Relaxed structures from a DFT study of the intrinsic stacking fault on (111) in a random zinc-blende CdTe0.833Se0.167 alloy

They can include metastable forms and reference structures, such as a clean host or a free molecule. Learned potentials proposed many of the starting structures, and made any amorphous part.

The alloy (Cd72Se12Te60), relaxed in r2SCAN:
144
Lattice="13.7573 -7.9428 0 0 15.8856 0 -2.2929 1.3238 22.4795" pbc="T T T"
Cd 2.27 -1.194 0.416
Cd 6.761 -1.236 0.396
Cd 9.155 -5.256 0.473
Cd -0.006 2.53 0.464
Cd 4.612 2.527 0.455
Cd 9.217 2.654 0.508
Cd 2.294 6.549 0.486
Cd 6.923 6.578 0.457
Cd 11.62 6.696 0.46
Cd 4.551 10.579 0.465
Cd 11.431 -1.32 0.623
Cd -0.011 10.591 0.61
Te 6.899 -1.32 3.239
Te 9.189 -5.275 3.307
Se 11.477 -1.29 3.295
Te 0.002 2.648 3.317
Te 9.26 2.616 3.329
Te 4.597 2.652 3.303
Te 2.22 6.616 3.318
Te 6.895 6.604 3.289
Te 11.545 6.615 3.304
Se -0.04 10.566 3.299
Te 4.513 10.584 3.296
Te 2.256 14.576 3.266
Cd -0.115 8.015 4.14
Cd 11.48 -3.829 4.157
Cd 9.264 -0.081 4.184
Cd 4.594 -0.022 4.231
Cd 4.564 7.916 4.219
Cd 9.211 7.921 4.24
Cd 2.14 11.877 4.158
Cd 6.84 11.907 4.211
Cd 6.937 3.942 4.255
Cd 11.584 3.946 4.25
Cd 2.296 3.969 4.336
Cd 0.019 0.026 4.401
Te 11.528 -3.983 6.989
Te 4.531 0.034 7.05
Te 9.189 -0.024 7.016
Se 2.278 3.947 7.028
Te -0.026 7.942 6.979
Te 4.555 7.896 7.043
Te 6.875 11.887 7.046
Te 2.221 11.98 7.002
Se 0.037 0.023 7.075
Te 6.865 3.98 7.085
Te 11.487 4.035 7.099
Te 9.217 7.889 7.075
Cd 11.578 -6.665 7.893
Cd 2.188 1.407 7.896
Cd 0.111 5.263 7.905
Cd 2.266 9.307 7.919
Cd 9.21 -2.685 7.976
Cd 6.883 1.304 7.978
Cd 11.46 1.35 8.005
Cd 4.46 5.206 7.956
Cd 6.886 9.209 7.986
Cd 4.568 13.24 7.961
Cd 0 13.395 8.061
Cd 9.15 5.263 8.172
Te 2.258 1.313 10.735
Te 0.005 5.309 10.747
Te 11.49 9.189 10.728
Te 2.272 9.305 10.748
Se -0.043 13.282 10.743
Te 9.173 -2.648 10.798
Te 6.918 1.362 10.813
Te 11.431 1.417 10.831
Te 4.627 5.297 10.791
Te 6.903 9.171 10.819
Te 4.542 13.248 10.794
Se 9.196 5.262 10.868
Cd 11.459 6.5 11.639
Cd 0.009 10.751 11.625
Cd 6.86 -1.304 11.746
Cd 11.471 -1.272 11.728
Cd 4.561 2.63 11.719
Cd -0.024 2.65 11.724
Cd 2.306 6.636 11.714
Cd 4.61 10.572 11.707
Cd 9.205 10.556 11.685
Cd 2.148 14.519 11.666
Cd 7.008 6.507 11.817
Cd 9.152 2.763 11.868
Te -0.024 2.645 14.549
Te 4.662 2.694 14.548
Se 6.935 6.529 14.518
Te 2.345 6.616 14.536
Te 11.415 6.564 14.476
Te 4.606 10.549 14.533
Te 9.159 10.549 14.514
Te -0.037 10.616 14.462
Te 2.249 14.563 14.505
Te 6.901 -1.254 14.576
Te 11.419 -1.277 14.564
Se 9.126 2.688 14.565
Cd 6.887 -3.94 15.448
Cd 11.354 3.896 15.415
Cd 4.76 7.843 15.389
Cd 9.078 7.867 15.411
Cd 0.024 7.958 15.432
Cd 11.426 -3.96 15.5
Cd 4.541 0.027 15.472
Cd 9.169 0.174 15.539
Cd 2.307 3.944 15.473
Cd 6.993 4.025 15.518
Cd 2.28 11.892 15.456
Cd -0.065 15.861 15.506
Se 9.155 0.08 18.239
Se 6.939 3.94 18.212
Te 11.387 3.911 18.243
Te 4.656 7.884 18.227
Te 6.912 -3.915 18.274
Te 11.421 -3.943 18.325
Te 4.614 0.065 18.305
Te 2.351 3.943 18.3
Te -0.046 7.949 18.265
Te 9.17 7.905 18.254
Te 2.272 11.9 18.277
Te -0.023 15.889 18.346
Cd 6.994 1.402 19.129
Cd 4.756 5.196 19.14
Cd 4.578 -2.622 19.186
Cd 9.159 -2.436 19.182
Cd 11.347 1.261 19.231
Cd 9.072 5.232 19.188
Cd 0.032 5.286 19.193
Cd 2.32 9.208 19.173
Cd 6.906 9.297 19.207
Cd -0.075 13.19 19.223
Cd 11.423 9.278 19.327
Cd 2.29 1.314 19.357
Se 11.499 -6.602 22.015
Te 4.545 -2.611 22.014
Te 9.196 -2.621 22.03
Se 2.239 1.322 22.041
Te 6.878 1.328 21.982
Te 0.011 5.208 22.023
Te 4.609 5.231 21.98
Te 9.205 5.332 22.024
Te 2.303 9.23 22.01
Te 6.942 9.277 22.035
Te 11.44 1.315 22.077
Te -0.045 13.291 22.058

The alloy (Cd72Se12Te60), relaxed in r2SCAN:
144
Lattice="13.7573 -7.9428 0 0 15.8856 0 0 -2.6476 22.4813" pbc="T T T"
Cd 9.153 -5.258 0.45
Cd 2.297 -1.206 0.443
Cd 6.761 -1.219 0.444
Cd 4.615 2.505 0.438
Cd 11.6 6.684 0.441
Cd 13.736 -5.399 0.533
Cd 11.438 -1.319 0.504
Cd 9.214 2.652 0.497
Cd 6.903 6.577 0.46
Cd 0.016 10.594 0.485
Cd 4.544 10.6 0.497
Cd 2.282 6.578 0.617
Se 0.015 2.659 3.229
Te 9.205 -5.305 3.282
Te 11.532 -1.356 3.326
Te 2.309 -1.28 3.302
Te 6.863 -1.281 3.295
Te 4.527 2.634 3.28
Te 9.191 2.642 3.316
Se 2.247 6.584 3.304
Te 6.818 6.608 3.291
Te 11.512 6.639 3.281
Te 0.055 10.571 3.324
Te 4.546 10.574 3.328
Cd 2.177 4.015 4.095
Cd 11.586 -4.061 4.168
Cd 6.89 -3.97 4.202
Cd 0.023 0.152 4.171
Cd 6.848 3.945 4.221
Cd 4.434 7.867 4.185
Cd 9.156 7.91 4.213
Cd 9.217 -0.026 4.264
Cd 11.505 3.965 4.26
Cd 0.106 7.899 4.257
Cd 4.585 0.024 4.381
Cd 2.296 11.962 4.36
Te 2.268 3.962 6.946
Te 11.494 -3.997 7.005
Te 6.829 -3.93 7.03
Te 0.063 -0.011 6.997
Te 6.844 3.92 7.045
Te 9.173 7.906 7.047
Te 4.516 7.994 7.022
Se 2.325 11.944 7.047
Se 4.568 -0.022 7.058
Te 9.158 0.005 7.091
Te 11.508 3.922 7.091
Te 0.023 7.999 7.104
Cd 4.479 -2.576 7.891
Cd 2.398 1.3 7.914
Cd 4.55 5.319 7.925
Cd 6.866 9.275 7.944
Cd 0.119 13.193 7.897
Cd 11.502 -6.653 7.977
Cd 9.183 -2.675 7.973
Cd 6.759 1.235 7.969
Cd 9.172 5.234 7.998
Cd 0.008 5.31 8.004
Cd 2.291 9.434 8.045
Cd 11.444 1.29 8.173
Te 4.55 -2.661 10.73
Se 2.247 9.314 10.732
Te 0.026 13.164 10.732
Te 11.465 -6.616 10.798
Te 9.209 -2.609 10.808
Te 13.726 -2.557 10.83
Te 2.295 1.344 10.753
Te 6.924 1.327 10.801
Te 9.196 5.202 10.828
Te 4.56 5.329 10.752
Te 6.833 9.281 10.781
Se 11.488 1.292 10.869
Cd 13.752 2.531 11.636
Cd 2.299 6.785 11.623
Cd 9.15 -5.275 11.743
Cd 2.273 -1.318 11.719
Cd 6.85 -1.344 11.719
Cd 0.003 2.701 11.738
Cd 4.602 2.663 11.72
Cd 6.899 6.606 11.697
Cd 11.499 6.59 11.69
Cd 4.439 10.545 11.663
Cd 9.304 2.54 11.827
Cd 11.445 -1.21 11.86
Te 2.276 -1.325 14.544
Te 6.947 -1.28 14.55
Te 4.646 2.636 14.539
Se 9.233 2.563 14.528
Te 13.707 2.59 14.473
Te 2.258 6.641 14.462
Te 6.903 6.574 14.524
Te 11.458 6.584 14.521
Te 4.535 10.582 14.503
Te 13.713 -5.252 14.573
Te 9.194 -5.228 14.57
Se 11.418 -1.286 14.558
Cd 13.646 -0.079 15.41
Cd 7.053 3.875 15.398
Cd 11.38 3.902 15.418
Cd 2.326 3.98 15.423
Cd 9.177 7.973 15.448
Cd 13.732 -7.936 15.51
Cd 6.829 -3.953 15.459
Cd 11.459 -3.798 15.537
Cd 4.598 -0.028 15.496
Cd 9.283 0.052 15.505
Cd 4.579 7.911 15.457
Cd 2.223 11.893 15.499
Se 11.446 -3.892 18.235
Te 13.681 -0.058 18.235
Se 9.223 -0.028 18.197
Te 6.933 3.918 18.236
Te 13.732 -7.92 18.338
Te 6.904 -3.911 18.292
Te 4.626 -0.02 18.324
Te 11.473 3.95 18.262
Te 2.263 3.963 18.257
Te 4.578 7.92 18.279
Te 9.194 8.001 18.273
Te 2.261 11.935 18.339
Cd 9.279 -2.565 19.109
Cd 7.043 1.227 19.137
Cd 11.459 -6.421 19.155
Cd 13.66 -2.721 19.193
Cd 11.356 1.267 19.161
Cd 4.598 5.238 19.212
Cd 9.19 5.324 19.199
Cd 2.233 9.231 19.179
Cd 6.868 9.3 19.207
Cd 4.587 -2.663 19.348
Cd 2.315 1.326 19.261
Cd 13.719 5.312 19.38
Te 11.492 -6.618 22.001
Se 4.539 -2.66 22.031
Te 9.151 -2.638 21.959
Te 6.894 1.263 21.977
Te 11.487 1.356 21.993
Te 0.009 5.272 22.033
Te 9.214 5.298 22.026
Te 2.278 9.34 22.011
Te 6.834 9.32 22.038
Se 0.044 -2.624 22.073
Te 2.292 1.266 22.1
Te 4.567 5.269 22.054

The alloy (Cd72Se12Te60), relaxed in r2SCAN:
144
Lattice="13.7573 -7.9428 0 0 15.8856 0 2.2929 1.3238 22.48" pbc="T T T"
Cd 13.731 -5.412 0.422
Cd 2.295 -1.193 0.417
Cd 6.75 -1.218 0.434
Cd 11.61 6.685 0.422
Cd 11.424 -1.328 0.49
Cd 4.63 2.517 0.472
Cd 13.765 2.643 0.458
Cd 9.201 2.663 0.544
Cd 6.915 6.566 0.485
Cd 9.148 10.631 0.458
Cd 2.29 6.572 0.589
Cd 4.549 10.596 0.624
Te 13.768 -5.304 3.266
Te 6.824 -1.313 3.28
Te 11.492 -1.341 3.31
Te 4.608 2.649 3.323
Te 13.837 2.61 3.293
Se 2.314 6.641 3.272
Te 6.817 6.615 3.317
Te 11.501 6.621 3.261
Se 4.537 10.566 3.309
Te 9.1 10.595 3.291
Te 2.347 14.573 3.272
Te 9.185 2.668 3.368
Cd 2.3 4.096 4.122
Cd 4.471 8.007 4.13
Cd 11.439 -4.014 4.233
Cd 13.873 -0.079 4.181
Cd 9.167 -0.028 4.235
Cd 9.165 7.922 4.199
Cd 2.392 11.9 4.221
Cd 6.721 11.872 4.166
Cd 11.548 3.965 4.252
Cd 13.796 7.924 4.273
Cd 4.581 0.024 4.395
Cd 6.877 3.986 4.373
Te 13.784 -0.019 7.013
Te 2.351 3.956 6.963
Te 4.56 7.941 6.971
Te 9.148 7.893 7.028
Te 6.808 11.975 7.008
Te 11.468 -4.009 7.063
Se 4.615 0.021 7.071
Te 9.116 0.032 7.056
Se 6.859 3.95 7.055
Te 11.46 3.987 7.083
Te 13.805 7.889 7.097
Te 2.313 11.983 7.078
Cd 2.409 1.287 7.899
Cd 6.768 1.4 7.897
Cd 4.68 5.264 7.904
Cd 6.857 9.298 7.912
Cd 13.805 -2.681 7.973
Cd 9.157 -2.649 7.96
Cd 11.472 1.308 7.968
Cd 9.053 5.209 7.957
Cd 11.468 9.201 8.002
Cd 2.296 9.301 7.999
Cd 4.582 13.392 8.055
Cd 13.743 5.259 8.182
Te 2.315 1.25 10.733
Te 6.839 1.309 10.736
Te 4.583 5.309 10.746
Te 6.855 9.3 10.742
Se 4.539 13.28 10.739
Te 9.125 -2.641 10.793
Te 13.761 -2.645 10.795
Te 11.502 1.364 10.806
Te 9.215 5.294 10.792
Te 11.489 9.17 10.832
Te 2.26 9.362 10.826
Se 13.78 5.263 10.875
Cd 4.594 10.75 11.625
Cd 2.288 14.445 11.638
Cd 13.789 -5.323 11.693
Cd 6.731 -1.372 11.665
Cd 11.444 -1.303 11.738
Cd 9.143 2.625 11.717
Cd 4.562 2.652 11.724
Cd 6.891 6.632 11.706
Cd 2.297 6.676 11.734
Cd 9.19 10.568 11.703
Cd 11.591 6.507 11.826
Cd 13.738 2.761 11.866
Te 13.75 -5.325 14.523
Te 6.835 -1.331 14.505
Te 4.569 2.644 14.548
Te 9.245 2.687 14.548
Se 11.519 6.534 14.527
Te 6.94 6.609 14.528
Te 9.193 10.542 14.528
Te 4.552 10.615 14.463
Te 2.243 14.508 14.475
Te 11.49 -1.255 14.567
Se 13.717 2.693 14.562
Te 2.255 6.671 14.571
Cd 11.465 -3.939 15.446
Cd 9.341 7.844 15.406
Cd 13.666 7.874 15.409
Cd 4.627 7.955 15.428
Cd 2.187 11.843 15.42
Cd 4.523 -0.026 15.501
Cd 9.129 0.017 15.47
Cd 13.754 0.178 15.532
Cd 6.896 3.944 15.482
Cd 2.27 3.986 15.505
Cd 11.577 4.024 15.504
Cd 6.872 11.884 15.457
Se 13.732 0.086 18.228
Se 11.514 3.942 18.196
Te 9.219 7.89 18.246
Te 2.224 11.86 18.247
Te 11.471 -3.917 18.271
Te 4.566 0.004 18.339
Te 9.198 0.051 18.305
Te 6.929 3.95 18.309
Te 2.269 4.002 18.331
Te 4.568 7.943 18.262
Te 13.753 7.914 18.251
Te 6.87 11.888 18.28
Cd 13.737 -2.447 19.126
Cd 11.566 1.411 19.119
Cd 9.34 5.198 19.14
Cd 9.15 -2.623 19.233
Cd 13.647 5.233 19.162
Cd 4.623 5.299 19.243
Cd 2.195 9.188 19.185
Cd 6.897 9.221 19.244
Cd 11.48 9.294 19.205
Cd 4.539 13.191 19.214
Cd 2.256 1.331 19.326
Cd 6.882 1.317 19.344
Te 13.764 -2.647 21.966
Se 2.339 1.327 22.015
Se 6.83 1.332 22.027
Te 11.434 1.351 21.971
Te 9.192 5.237 21.98
Te 13.765 5.321 21.995
Te 2.297 9.229 22.024
Te 11.507 9.271 22.033
Te 4.594 13.299 22.048
Te 9.103 -2.603 22.066
Te 4.607 5.233 22.078
Te 6.879 9.262 22.09

The alloy (Cd72Se12Te60), relaxed in r2SCAN:
144
Lattice="13.7573 -7.9428 0 0 15.8856 0 0 -2.6476 22.4797" pbc="T T T"
Cd 11.611 -6.656 0.398
Cd 9.206 -2.622 0.429
Cd 2.296 1.182 0.406
Cd 6.743 1.232 0.437
Cd 4.591 5.274 0.435
Cd 13.742 5.402 0.434
Cd 4.561 -2.523 0.5
Cd 11.442 1.338 0.466
Cd 9.15 5.278 0.476
Cd 6.904 9.298 0.463
Cd 0.025 5.298 0.631
Cd 2.286 9.302 0.63
Te 11.517 -6.582 3.241
Te 4.538 -2.657 3.347
Te 9.236 -2.627 3.263
Te 2.299 1.315 3.253
Te 6.833 1.289 3.285
Te 11.522 1.279 3.288
Te 4.525 5.344 3.269
Te 9.165 5.287 3.303
Se 0.036 5.357 3.311
Se 2.256 9.259 3.324
Te 6.852 9.277 3.291
Te 0.02 13.182 3.282
Cd 2.188 4.006 4.149
Cd 6.919 -3.939 4.206
Cd 11.611 -3.89 4.164
Cd 0.014 -0.038 4.217
Cd 9.183 0.023 4.245
Cd 6.822 3.976 4.206
Cd 0.106 7.9 4.211
Cd 4.47 8.027 4.189
Cd 9.195 7.974 4.209
Cd 11.461 3.93 4.252
Cd 2.278 11.769 4.306
Cd 4.551 -0.006 4.379
Te 11.494 -3.966 7.003
Te 6.842 -3.92 7.037
Te 0.068 -0.053 7.039
Te 6.843 3.93 7.034
Te 2.275 3.955 6.995
Te 9.187 7.923 7.046
Te 4.534 8.022 7.031
Se 2.319 11.893 7.007
Se 4.559 -0.03 7.058
Te 9.147 0.021 7.079
Te 11.501 3.909 7.086
Te 0.019 7.999 7.07
Cd 4.461 -2.598 7.855
Cd 2.395 1.285 7.934
Cd 4.56 5.339 7.924
Cd 0.128 13.142 7.901
Cd 11.516 -6.633 7.961
Cd 9.185 -2.651 7.984
Cd 6.746 1.243 7.96
Cd 9.174 5.243 7.983
Cd 0.011 5.324 8.01
Cd 6.886 9.291 7.962
Cd 2.284 9.41 8.057
Cd 11.443 1.281 8.169
Te 4.54 -2.669 10.702
Se 2.242 9.304 10.739
Te 0.028 13.145 10.735
Te 11.471 -6.609 10.786
Te 9.208 -2.603 10.816
Te 13.726 -2.553 10.835
Te 2.295 1.333 10.771
Te 6.916 1.327 10.792
Te 9.195 5.204 10.815
Te 4.567 5.336 10.755
Te 6.842 9.282 10.794
Se 11.486 1.286 10.865
Cd 13.749 2.517 11.648
Cd 2.303 6.778 11.636
Cd 9.16 -5.272 11.747
Cd 2.273 -1.334 11.724
Cd 6.835 -1.347 11.702
Cd 0.005 2.704 11.74
Cd 4.6 2.667 11.722
Cd 6.906 6.606 11.707
Cd 11.501 6.592 11.669
Cd 4.437 10.544 11.651
Cd 9.299 2.539 11.811
Cd 11.445 -1.209 11.871
Te 2.277 -1.336 14.548
Te 6.942 -1.278 14.534
Te 4.644 2.638 14.543
Se 9.224 2.566 14.512
Te 13.706 2.585 14.482
Te 2.259 6.644 14.473
Te 6.908 6.58 14.534
Te 11.454 6.587 14.501
Te 4.538 10.586 14.491
Te 9.202 -5.223 14.576
Te 13.716 -5.248 14.574
Se 11.422 -1.28 14.567
Cd 6.831 -3.949 15.448
Cd 13.649 -0.079 15.434
Cd 7.05 3.877 15.4
Cd 11.371 3.905 15.397
Cd 2.326 3.983 15.432
Cd 13.729 -7.939 15.495
Cd 11.467 -3.793 15.542
Cd 4.596 -0.03 15.495
Cd 9.275 0.057 15.491
Cd 4.582 7.92 15.454
Cd 9.185 7.978 15.458
Cd 2.228 11.881 15.506
Se 11.456 -3.882 18.24
Se 9.208 -0.025 18.182
Te 6.928 3.919 18.239
Te 11.457 3.942 18.239
Te 13.727 -7.937 18.321
Te 6.903 -3.912 18.28
Te 13.681 -0.06 18.261
Te 4.622 -0.037 18.324
Te 2.265 3.968 18.266
Te 4.586 7.934 18.276
Te 9.211 8.005 18.285
Te 2.271 11.902 18.346
Cd 9.274 -2.562 19.088
Cd 7.029 1.227 19.134
Cd 11.339 1.266 19.146
Cd 11.481 -6.407 19.153
Cd 13.668 -2.721 19.222
Cd 2.306 1.317 19.229
Cd 4.601 5.259 19.203
Cd 9.188 5.322 19.196
Cd 2.24 9.207 19.222
Cd 6.883 9.305 19.205
Cd 4.587 -2.68 19.349
Cd 13.717 5.282 19.332
Te 9.141 -2.61 21.93
Te 11.526 -6.598 21.995
Se 4.539 -2.668 22.031
Te 6.881 1.26 21.971
Te 11.463 1.348 21.973
Te 4.571 5.316 22.039
Te 9.221 5.307 22.019
Te 6.851 9.329 22.03
Se 0.039 13.225 22.015
Te 2.27 1.255 22.058
Te 0.015 5.285 22.065
Te 2.287 9.294 22.056

The alloy (Cd72Se12Te60), relaxed in r2SCAN:
144
Lattice="13.7573 -7.9428 0 0 15.8856 0 2.2929 1.3238 22.4798" pbc="T T T"
Cd 9.206 -2.625 0.433
Cd 2.293 1.174 0.422
Cd 13.732 5.412 0.387
Cd 11.61 9.224 0.406
Cd 4.568 -2.518 0.469
Cd 6.739 1.247 0.471
Cd 11.439 1.343 0.47
Cd 4.605 5.262 0.46
Cd 9.135 5.271 0.509
Cd 6.902 9.302 0.466
Cd 13.782 -2.658 0.613
Cd 2.292 9.296 0.596
Te 13.768 5.258 3.23
Te 9.236 -2.638 3.267
Se 13.794 -2.614 3.292
Te 2.286 1.29 3.273
Te 6.822 1.319 3.324
Te 11.523 1.299 3.292
Te 4.552 5.322 3.296
Te 9.138 5.279 3.34
Se 2.271 9.256 3.287
Te 6.847 9.293 3.293
Te 11.528 9.29 3.251
Te 4.546 13.24 3.311
Cd 13.876 -0.059 4.134
Cd 2.195 3.991 4.132
Cd 11.609 -3.904 4.176
Cd 9.18 0.02 4.217
Cd 11.478 3.966 4.244
Cd 4.472 8.017 4.174
Cd 9.19 7.984 4.198
Cd 2.268 11.787 4.215
Cd 6.902 11.962 4.22
Cd 13.764 7.878 4.27
Cd 4.551 -0.022 4.394
Cd 6.824 3.978 4.355
Te 11.497 -3.988 7.018
Te 13.786 -0.019 6.981
Te 9.124 0.051 7.044
Te 2.34 3.927 6.975
Se 6.849 3.947 7.042
Te 4.571 7.944 7.013
Te 9.154 7.914 7.029
Se 4.606 0.012 7.071
Te 11.445 3.984 7.079
Te 13.796 7.87 7.098
Te 2.288 11.958 7.073
Te 6.848 11.995 7.056
Cd 2.398 1.262 7.914
Cd 6.763 1.396 7.885
Cd 9.041 5.22 7.939
Cd 4.669 5.252 7.899
Cd 6.869 9.31 7.936
Cd 13.815 -2.67 7.975
Cd 9.204 -2.624 7.969
Cd 11.483 1.307 7.969
Cd 11.479 9.227 7.984
Cd 2.287 9.285 8.014
Cd 4.569 13.377 8.032
Cd 13.729 5.244 8.189
Te 2.316 1.241 10.744
Te 6.839 1.307 10.723
Te 4.583 5.302 10.745
Se 4.533 13.273 10.722
Te 9.145 -2.632 10.799
Te 13.766 -2.638 10.795
Te 11.506 1.366 10.806
Te 9.209 5.301 10.776
Te 11.491 9.181 10.816
Te 6.861 9.304 10.765
Te 2.257 9.358 10.838
Se 13.777 5.26 10.878
Cd 6.729 -1.377 11.642
Cd 4.592 10.75 11.63
Cd 2.289 14.434 11.643
Cd 13.791 -5.319 11.685
Cd 4.566 2.646 11.725
Cd 9.141 2.631 11.7
Cd 6.888 6.628 11.711
Cd 2.304 6.672 11.741
Cd 9.2 10.578 11.711
Cd 11.457 -1.295 11.756
Cd 11.586 6.515 11.809
Cd 13.736 2.761 11.875
Te 13.747 -5.328 14.514
Te 6.83 -1.334 14.484
Te 4.568 2.636 14.548
Te 9.236 2.693 14.532
Se 11.514 6.535 14.511
Te 6.934 6.606 14.535
Te 9.2 10.548 14.537
Te 4.548 10.613 14.469
Te 2.242 14.499 14.479
Te 11.494 -1.254 14.583
Se 13.713 2.689 14.57
Te 2.251 6.666 14.576
Cd 9.12 0.022 15.446
Cd 9.34 7.844 15.398
Cd 13.662 7.871 15.396
Cd 4.62 7.953 15.433
Cd 2.183 11.835 15.432
Cd 11.475 -3.94 15.463
Cd 4.524 -0.034 15.501
Cd 13.758 0.178 15.548
Cd 6.89 3.94 15.491
Cd 2.267 3.978 15.499
Cd 11.567 4.026 15.492
Cd 6.871 11.887 15.451
Se 13.745 0.092 18.246
Se 11.501 3.943 18.184
Te 9.226 7.891 18.238
Te 13.751 7.915 18.239
Te 11.506 -3.915 18.289
Te 4.57 -0.006 18.34
Te 9.195 0.062 18.279
Te 6.918 3.94 18.32
Te 2.268 3.988 18.323
Te 4.559 7.941 18.268
Te 2.214 11.857 18.26
Te 6.88 11.902 18.273
Cd 11.562 1.41 19.102
Cd 9.326 5.2 19.131
Cd 13.628 5.239 19.147
Cd 9.177 -2.609 19.194
Cd 13.772 -2.436 19.153
Cd 4.607 5.293 19.239
Cd 2.202 9.195 19.221
Cd 6.899 9.226 19.204
Cd 11.484 9.289 19.21
Cd 4.534 13.181 19.21
Cd 2.257 1.319 19.317
Cd 6.882 1.301 19.353
Te 11.424 1.363 21.947
Te 9.148 -2.588 22.018
Te 13.812 -2.635 21.993
Se 2.332 1.322 21.999
Se 6.837 1.317 22.035
Te 9.177 5.228 21.969
Te 13.738 5.322 21.973
Te 6.873 9.272 22.04
Te 11.512 9.269 22.035
Te 4.58 13.268 22.041
Te 4.576 5.219 22.069
Te 2.3 9.251 22.063

The alloy (Cd72Se12Te60), relaxed in r2SCAN:
144
Lattice="13.7573 -7.9428 0 0 15.8856 0 -2.2929 1.3238 22.4811" pbc="T T T"
Cd 11.617 -6.669 0.448
Cd 9.209 -2.629 0.425
Cd 4.576 -2.53 0.434
Cd 2.274 1.191 0.443
Cd 6.752 1.242 0.402
Cd -0.031 13.369 0.431
Cd 11.443 1.348 0.482
Cd 4.584 5.257 0.466
Cd 9.149 5.276 0.468
Cd 6.909 9.291 0.464
Cd 0.038 5.279 0.648
Cd 2.29 9.291 0.585
Te 6.85 1.316 3.242
Te 11.527 -6.614 3.296
Te 9.236 -2.639 3.259
Te 2.24 1.331 3.301
Te 11.522 1.321 3.307
Se 0.059 5.325 3.328
Te 4.512 5.31 3.306
Te 9.156 5.286 3.294
Se 2.268 9.246 3.273
Te 6.858 9.267 3.293
Te -0.006 13.238 3.28
Te 4.564 13.216 3.269
Cd 0.109 7.891 4.143
Cd 6.914 -3.947 4.211
Cd 11.611 -3.903 4.155
Cd 4.556 -0.007 4.237
Cd 9.177 0.02 4.207
Cd 6.836 3.979 4.24
Cd 4.472 8.013 4.167
Cd 9.184 7.953 4.239
Cd 2.268 11.784 4.156
Cd 2.194 4.002 4.29
Cd 11.457 3.981 4.29
Cd 0.01 15.841 4.393
Te 11.551 -4.003 6.993
Te 9.174 0.003 7.037
Se 2.255 3.946 6.993
Te 0.025 7.918 6.99
Te 4.545 7.916 7.003
Te 6.894 11.897 7.046
Te 2.251 11.956 7.006
Se 0.032 0.004 7.069
Te 4.532 0.041 7.059
Te 6.847 3.985 7.077
Te 11.466 4.04 7.129
Te 9.213 7.889 7.077
Cd 11.581 -6.681 7.904
Cd 2.177 1.409 7.874
Cd 4.436 5.221 7.913
Cd 0.116 5.25 7.939
Cd 9.234 -2.675 7.954
Cd 4.582 -2.642 7.965
Cd 6.869 1.323 8.009
Cd 11.489 1.334 7.976
Cd 6.878 9.214 7.969
Cd 2.285 9.303 7.972
Cd 0.015 13.375 8.042
Cd 9.125 5.268 8.185
Te 2.251 1.315 10.716
Te 11.487 9.182 10.736
Se -0.041 13.276 10.73
Te 9.182 -2.643 10.782
Te 6.909 1.372 10.835
Te 11.439 1.412 10.813
Te 0.004 5.303 10.772
Te 4.618 5.304 10.758
Te 6.898 9.174 10.804
Te 2.276 9.306 10.788
Te 4.547 13.252 10.796
Se 9.185 5.264 10.876
Cd 11.461 6.49 11.634
Cd 0.001 10.753 11.636
Cd 6.87 -1.304 11.744
Cd 11.469 -1.267 11.737
Cd -0.024 2.639 11.73
Cd 4.542 2.645 11.71
Cd 2.311 6.628 11.727
Cd 4.62 10.581 11.717
Cd 9.199 10.561 11.672
Cd 2.146 14.521 11.653
Cd 6.993 6.513 11.809
Cd 9.163 2.76 11.863
Te 4.65 2.697 14.539
Se 6.93 6.535 14.509
Te 2.354 6.607 14.548
Te 11.416 6.552 14.473
Te -0.036 10.613 14.473
Te 4.619 10.553 14.541
Te 9.162 10.554 14.503
Te 2.247 14.556 14.493
Te 6.91 -1.254 14.574
Te 11.425 -1.278 14.572
Te -0.017 2.633 14.553
Se 9.132 2.686 14.562
Cd 4.54 0.024 15.449
Cd 11.355 3.89 15.433
Cd 4.761 7.849 15.4
Cd 9.081 7.87 15.391
Cd 0.035 7.953 15.435
Cd 11.435 -3.967 15.495
Cd 6.899 -3.936 15.461
Cd 9.175 0.174 15.543
Cd 2.302 3.939 15.498
Cd 6.989 4.025 15.489
Cd 2.286 11.889 15.456
Cd -0.065 15.848 15.506
Se 9.161 0.082 18.242
Se 6.914 3.946 18.181
Te 4.643 7.899 18.239
Te 9.166 7.914 18.235
Te 11.435 -3.959 18.321
Te 6.927 -3.908 18.286
Te 4.603 0.066 18.283
Te 2.329 3.939 18.324
Te 11.382 3.905 18.26
Te -0.029 7.943 18.27
Te 2.285 11.904 18.279
Te -0.026 15.876 18.345
Cd 6.982 1.408 19.087
Cd 4.737 5.207 19.125
Cd 9.045 5.239 19.144
Cd 4.591 -2.611 19.182
Cd 9.191 -2.438 19.174
Cd 11.367 1.245 19.23
Cd 0.015 5.292 19.228
Cd 2.313 9.226 19.206
Cd 6.904 9.298 19.204
Cd -0.064 13.179 19.22
Cd 11.423 9.261 19.327
Cd 2.284 1.3 19.357
Te 6.859 1.357 21.929
Se 11.5 -6.619 22.011
Te 4.573 -2.6 22.006
Te 9.24 -2.642 22.017
Se 2.231 1.32 22.039
Te 4.584 5.244 21.961
Te 9.171 5.32 21.969
Te 2.29 9.267 22.042
Te 6.94 9.28 22.028
Te 11.467 1.297 22.073
Te -0.018 5.219 22.059
Te -0.024 13.27 22.052
